Relaxed structures from a DFT study of these cases:
- a Ga vacancy near the interface of amorphous SiO2 on amorphous InGaZnO4
- a Ga vacancy with added 2 H near the interface of amorphous SiO2 on amorphous InGaZnO4

They can include metastable forms and reference structures, such as a clean host or a free molecule. Learned potentials proposed many of the starting structures, and made any amorphous part.

A periodic cell (Ga19H2In20O150Si35Zn20, charge +2, net moment 3 μB), relaxed in HSE06:
246
Lattice="11 0 0 0 11 0 0 0 26.3236" pbc="T T T"
O 6.83 4.564 0.041
Si 9.263 10.139 0.103
O 7.567 10.004 0.202
O 6.638 1.924 0.424
O 4.556 10.351 0.388
O 9.687 0.591 0.522
O 4.582 3.808 0.587
Zn 0.419 5.821 0.627
O 1.532 7.493 0.579
Zn 8.773 2.203 0.681
O 2.012 2.561 0.75
Ga 6.229 0.188 0.771
O 1.863 10.443 0.832
In 5.4 5.837 0.945
O 9.528 6.038 1.119
O 6.75 7.431 1.144
O 9.965 9.07 1.143
Zn 2.966 3.946 1.921
Ga 0.826 8.861 1.879
In 8.69 7.631 2.034
In 1.713 1.083 2.189
O 9.085 3.164 2.33
O 1.01 4.816 2.306
Zn 4.451 9.555 2.485
O 6.058 10.954 2.571
O 4.322 5.498 2.701
O 2.474 8.568 2.872
Ga 10.656 3.717 3.027
O 3.372 0.041 3.222
O 6.035 3.006 3.236
O 10.773 7.608 3.188
O 0.594 10.424 3.189
O 3.132 2.626 3.345
O 0.537 2.192 3.626
Zn 3.529 7.093 3.607
Zn 7.852 2.584 3.66
In 4.907 1.366 3.819
Ga 5.567 4.656 3.837
O 8.105 8.669 3.806
Zn 0.697 6.045 3.949
O 7.067 5.748 4.026
O 5.005 8.348 3.975
Zn 7.246 10.418 4.059
Ga 2.147 9.982 4.166
O 8.483 0.887 4.457
O 10.254 4.66 4.646
Zn 6.651 7.539 4.663
In 10.607 0.679 4.791
O 2.374 6.259 4.938
In 9.902 8.311 4.949
Ga 2.412 2.326 5.018
O 5.738 0.018 5.348
O 1.815 0.618 5.424
O 4.821 4.803 5.512
In 8.34 5.159 5.59
O 4.242 2.166 5.738
O 7.314 3.284 5.704
O 2.687 9.102 5.689
Zn 4.806 9.254 5.803
O 10.783 9.884 5.864
O 1.833 3.655 6.182
Ga 3.123 5.024 6.214
O 0.212 7.067 6.205
O 8.588 7.211 6.205
Zn 10.839 3.707 6.436
In 8.007 1.39 6.54
O 10.141 1.895 6.487
Ga 1.947 7.598 6.47
O 6.099 7.938 6.631
Ga 5.604 3.556 6.729
Ga 4.662 0.827 6.996
O 8.208 10.348 7.083
In 2.01 10.55 7.292
O 9.41 4.902 7.447
O 3.179 6.481 7.379
Ga 7.609 8.636 7.525
O 4.318 10.109 7.574
O 6.041 1.841 7.672
Ga 10.137 6.702 7.678
Zn 10.045 9.979 7.691
O 6.519 4.957 7.777
O 3.953 3.975 7.854
Zn 5.298 6.639 7.876
O 3.02 1.229 8.064
O 1.682 8.613 8.177
Ga 2.488 2.922 8.4
O 8.37 2.269 8.495
O 9.328 8.203 8.476
O 0.383 0.057 8.552
Zn 10.341 1.731 8.662
O 0.675 3.264 8.706
Ga 7.972 4.154 8.706
O 0.452 6.122 8.926
O 6.936 8.971 9.268
In 2.417 6.941 9.371
Ga 6.731 1.594 9.51
O 4.518 7.558 9.473
In 4.92 9.585 9.587
Zn 4.838 4.116 9.675
Ga 10.911 4.582 9.782
Zn 1.07 9.519 9.929
O 6.601 3.408 10.047
O 5.304 0.567 10.133
O 3.21 2.926 10.216
O 9.094 4.563 10.158
O 3.639 5.513 10.533
In 8.585 8.864 10.508
O 10.347 9.927 10.742
O 2.966 10.008 10.658
O 9.886 1.958 10.789
O 6.551 6.16 10.796
In 3.302 1.002 10.879
O 7.876 1.023 10.964
H 8.999 6.232 11.046
O 1.584 7.897 11.099
Ga 4.853 6.721 11.307
O 0.723 4.816 11.423
Zn 2.609 4.203 11.514
O 9.291 7.057 11.479
Ga 10.69 0.522 11.595
In 8.22 3.101 11.625
O 1.374 1.184 11.878
O 4.813 8.428 12.04
H 7.34 5.464 12.057
In 0.336 6.81 12.33
O 7.618 9.231 12.375
O 5.771 2.572 12.521
O 7.614 4.789 12.714
In 2.818 8.91 12.686
Zn 8.004 0.197 12.838
O 3.74 0.917 13.012
O 4.636 5.718 13.099
O 9.973 10.921 13.232
Zn 0.572 4.018 13.275
Zn 8.543 7.773 13.374
Ga 5.895 9.109 13.429
O 6.154 0.016 13.51
Si 5.229 1.333 13.468
O 2.512 4.279 13.455
O 2.279 6.941 13.461
O 8.415 2.12 13.55
O 10.409 8.274 13.557
O 10.422 5.496 13.707
O 1.342 10.042 13.826
In 5.998 4.255 13.943
Si 3.203 5.695 13.936
In 1.798 1.168 13.953
O 0.007 2.419 14.034
Si 10.746 9.749 14.08
O 6.838 7.787 14.406
O 4.19 9.242 14.457
O 5.35 2.389 14.707
Si 9.517 2.411 14.714
Si 9.823 5.355 15.205
O 9.168 3.884 15.316
O 8.737 6.536 15.438
O 6.381 5.34 15.544
O 3.486 5.677 15.515
O 10.181 9.875 15.585
O 2.327 1.836 15.744
Si 7.114 6.734 15.652
O 9.572 1.385 15.945
Si 4.131 9.662 16.049
O 0.076 5.483 16.185
O 5.36 10.686 16.253
O 2.776 10.412 16.507
Si 9.412 10.907 16.579
O 7.831 10.656 16.676
O 4.435 3.719 16.993
Si 3.652 5.122 17.036
O 4.356 8.418 17.027
Si 2.537 0.945 17.058
O 6.764 7.388 17.076
Si 6.455 0.193 17.326
O 6.312 1.806 17.434
O 2.166 4.948 17.662
Si 0.615 5.406 17.693
Si 5.355 7.482 17.884
O 1.267 1.019 18.037
O 3.793 1.415 17.971
Si 4.953 2.54 17.958
O 4.55 6.09 17.973
O 10.037 10.716 18.039
O 0.486 6.899 18.302
O 10.678 4.4 18.536
O 6.264 10.592 18.811
Si 10.994 0.658 18.936
O 10.11 1.96 19.286
O 5.749 8.085 19.335
O 5.259 3.135 19.427
O 2.478 7.977 19.66
Si 10.371 3.452 19.808
Si 1.007 7.306 19.765
Si 5.731 9.598 19.957
O 4.18 9.863 20.335
O 0.446 10.938 20.293
O 3.082 4.139 20.495
O 0.027 8.358 20.498
O 1.118 5.962 20.64
Si 4.652 3.884 20.706
O 9.098 3.972 20.676
O 0.657 3.408 20.782
O 5.312 5.347 20.941
Si 3.211 8.713 20.907
Si 1.694 4.562 21.173
Si 0.537 9.686 21.29
O 6.536 9.78 21.338
O 3.983 7.584 21.778
O 2.06 9.427 21.785
O 4.878 2.998 22.034
Si 4.99 6.382 22.138
Si 8.759 3.946 22.254
O 6.404 7.019 22.547
O 7.457 3.047 22.552
O 10.675 9.955 22.608
O 1.86 4.741 22.762
O 8.505 5.446 22.846
O 5.951 0.856 22.944
O 8.846 8.091 22.861
Si 6.612 10.388 22.852
Si 6.026 2.453 23.021
O 10.059 3.43 23.06
O 8.194 10.633 23.123
Si 7.855 6.876 23.196
O 4.341 5.525 23.38
Si 9.347 9.551 23.386
Si 2.889 5.048 23.949
O 5.968 9.444 23.985
O 5.707 2.94 24.539
Si 10.488 3.464 24.617
O 0.65 2.363 24.837
O 2.907 3.673 24.825
O 2.382 6.327 24.822
O 7.645 6.877 24.823
O 9.648 9.54 24.973
O 2.901 0.92 25.23
O 10.836 4.951 25.222
O 2.803 9.095 25.169
O 9.076 3.212 25.414
Si 2.146 2.374 25.456
In 6.301 8.383 25.647
In 8.681 5.293 25.766
Si 2.745 7.577 25.784
Si 3.022 10.481 26.007
Si 5.88 3.246 26.108
O 4.311 7.333 26.273

A periodic cell (Ga20In20O150Si35Zn20), relaxed in r2SCAN:
245
Lattice="11 0 0 0 11 0 0 0 26.3236" pbc="T T T"
O 6.851 4.64 0.023
Si 9.294 10.101 0.106
O 9.826 0.565 0.34
O 7.63 10.056 0.252
O 6.777 1.999 0.469
O 1.46 7.629 0.548
Zn 8.903 2.161 0.609
O 4.634 3.814 0.603
Zn 0.442 5.885 0.571
Ga 6.281 0.264 0.7
O 2.074 2.623 0.754
In 5.351 5.902 0.931
O 9.552 6.034 1.068
O 6.726 7.457 1.068
O 2.986 10.646 1.076
O 9.899 9.035 1.19
Zn 2.925 4.012 1.972
Ga 0.612 8.737 2.048
In 8.612 7.537 2.06
In 1.942 1.111 2.229
O 9.075 3.202 2.218
O 1.017 4.904 2.253
O 5.782 10.917 2.415
Zn 4.103 9.625 2.549
O 4.186 5.524 2.665
O 0.642 10.548 2.802
Ga 10.658 3.761 2.898
O 2.249 8.505 3.009
O 5.94 2.945 3.173
O 10.582 7.6 3.26
O 3.164 2.63 3.385
O 0.544 2.259 3.501
Zn 7.796 2.615 3.507
Zn 3.448 7.106 3.71
O 7.969 8.639 3.711
Zn 7.184 10.365 3.724
O 3.269 10.983 3.705
Ga 5.444 4.605 3.756
O 6.918 5.737 3.827
In 4.902 1.309 3.969
Zn 0.607 6.118 3.956
O 4.893 8.395 3.954
O 8.457 0.844 4.149
Ga 1.805 9.907 4.305
O 10.171 4.733 4.494
In 10.55 0.742 4.58
Zn 6.526 7.515 4.628
O 2.229 6.292 4.999
Ga 2.396 2.328 5.072
In 9.64 8.439 5.106
O 6.068 0.009 5.249
O 0.101 9.824 5.252
O 4.691 4.759 5.438
In 8.224 5.103 5.42
O 7.243 3.265 5.538
O 1.579 0.784 5.56
O 2.649 9.068 5.777
Zn 4.758 9.425 5.752
O 4.139 2.043 5.88
O 8.281 7.089 5.971
O 1.682 3.715 6.083
In 7.769 1.137 6.238
O 9.911 2.018 6.19
Zn 10.739 3.762 6.156
Ga 3.012 5.019 6.256
O 10.994 7.157 6.333
Ga 1.789 7.614 6.555
O 5.862 7.947 6.603
O 8.493 9.786 6.584
Ga 5.55 3.588 6.679
In 1.965 10.543 7.264
O 9.276 4.774 7.39
O 3.03 6.475 7.433
Ga 7.481 8.414 7.394
Ga 4.52 1.111 7.533
O 6.143 1.978 7.517
O 4.234 10.303 7.497
O 6.403 5.053 7.665
O 3.832 3.967 7.772
Zn 5.081 6.601 7.828
Ga 10.02 6.557 7.785
Zn 10.515 1.725 8.046
Zn 9.451 10.208 8.228
O 0.212 10.976 8.203
O 8.554 1.078 8.28
O 1.605 8.647 8.29
O 2.816 1.28 8.393
Ga 2.459 3.086 8.573
O 8.723 7.588 8.583
Ga 7.803 4.451 8.68
O 0.61 3.212 8.758
O 0.394 6.063 8.935
O 6.915 9.487 9.017
Ga 7.146 1.145 9.435
O 4.511 7.653 9.391
In 2.323 7.032 9.469
In 4.875 9.697 9.474
O 5.32 0.856 9.684
O 7.01 3.123 9.825
Ga 10.838 4.528 9.816
Zn 0.686 9.566 9.928
O 8.991 4.843 10.072
O 9.706 9.869 10.175
Zn 5.123 2.807 10.346
O 3.171 2.947 10.401
In 8.103 8.55 10.518
O 3.496 5.711 10.617
O 6.712 6.607 10.685
In 2.701 0.932 10.789
O 3.325 10.021 10.807
O 0.809 0.305 10.893
O 8.018 0.774 11.103
Ga 4.926 6.762 11.098
O 1.381 8.065 11.133
Ga 10.033 0.531 11.249
O 10.038 2.509 11.303
O 0.74 4.87 11.382
Ga 8.092 5.739 11.483
Zn 2.658 4.374 11.628
In 8.013 2.748 11.838
O 9.208 7.133 11.778
O 5.742 2.495 12.22
O 4.732 8.228 12.178
In 0.309 6.815 12.438
O 7.434 9.22 12.477
Zn 10.911 3.65 12.657
O 7.586 4.55 12.736
In 2.776 8.922 12.665
O 3.38 1.271 12.853
O 9.879 10.755 12.986
Zn 7.844 0.079 13.063
O 4.575 5.508 13.133
O 5.821 0.072 13.335
Si 4.983 1.457 13.279
O 2.262 6.847 13.46
Ga 5.78 9.039 13.469
O 2.405 4.176 13.578
O 10.374 5.333 13.621
Zn 8.617 8.02 13.557
O 10.512 8.294 13.745
O 1.435 10.139 13.675
O 8.399 1.894 13.87
In 5.911 4.135 13.996
Si 3.175 5.615 13.983
Si 10.88 9.869 13.951
O 0.096 2.408 14.107
In 2.263 2.222 14.404
O 6.856 7.794 14.499
O 4.168 9.211 14.522
O 4.853 2.409 14.591
Si 9.617 2.371 14.865
Si 9.875 5.305 15.159
O 9.203 3.859 15.375
O 8.79 6.489 15.441
O 6.426 5.271 15.55
O 10.37 10.117 15.485
O 3.481 5.628 15.568
Si 7.16 6.667 15.659
O 0.153 5.491 16.125
Si 4.207 9.711 16.071
O 9.797 1.529 16.218
O 5.496 10.681 16.184
O 2.057 2.026 16.346
O 2.893 10.53 16.54
O 7.992 10.73 16.554
Si 9.59 10.977 16.592
O 4.482 3.712 17.087
Si 3.681 5.108 17.094
O 6.821 7.297 17.108
O 4.445 8.489 17.09
Si 6.601 0.215 17.223
Si 2.598 0.914 17.362
O 6.422 1.827 17.379
O 2.191 4.922 17.712
Si 0.651 5.43 17.653
Si 5.417 7.484 17.898
Si 5.085 2.527 18
O 4.555 6.121 18.005
O 3.96 1.372 18.119
O 10.143 10.665 18.07
O 0.587 6.942 18.251
O 1.507 0.695 18.526
O 10.666 4.475 18.515
O 6.454 10.564 18.694
Si 0.007 0.58 19.091
O 10.219 1.984 19.232
O 5.855 8.082 19.346
O 5.453 3.114 19.466
O 2.619 8.113 19.543
Si 1.203 7.331 19.686
Si 10.402 3.487 19.769
Si 5.913 9.628 19.882
O 4.375 9.953 20.286
O 3.138 3.852 20.489
O 1.47 5.96 20.481
O 0.213 8.286 20.537
O 0.096 10.907 20.547
Si 4.727 3.801 20.726
O 9.119 3.966 20.656
O 0.669 3.49 20.763
Si 3.347 8.832 20.81
O 5.192 5.341 20.901
Si 1.824 4.533 21.117
O 6.785 9.871 21.205
Si 0.609 9.629 21.374
O 2.205 9.606 21.648
O 4.041 7.672 21.717
O 5.005 2.97 22.078
Si 5.008 6.429 22.079
Si 8.833 3.956 22.252
O 6.489 6.967 22.343
O 7.568 3.021 22.589
O 1.968 4.811 22.701
O 8.913 8.042 22.791
O 10.934 9.67 22.823
Si 6.87 10.38 22.754
O 8.546 5.437 22.873
O 6.145 0.813 22.979
O 10.166 3.472 23.022
O 8.463 10.637 23.016
Si 6.148 2.417 23.071
Si 7.86 6.886 23.153
O 4.392 5.654 23.394
Si 9.469 9.44 23.414
O 6.31 9.261 23.744
Si 2.917 5.199 23.941
O 5.782 2.908 24.575
Si 10.565 3.532 24.59
O 2.372 6.513 24.748
O 0.742 2.452 24.82
O 7.592 6.9 24.763
O 2.939 3.854 24.865
O 9.604 9.368 25.015
O 2.988 1.063 25.147
O 10.899 5.035 25.161
O 2.785 9.269 25.173
O 9.15 3.256 25.374
Si 2.231 2.497 25.461
In 6.295 8.523 25.624
In 8.686 5.342 25.696
Si 2.701 7.74 25.782
Si 3.413 10.636 25.843
O 5.052 10.46 25.894
Si 5.957 3.285 26.144
O 4.245 7.461 26.311
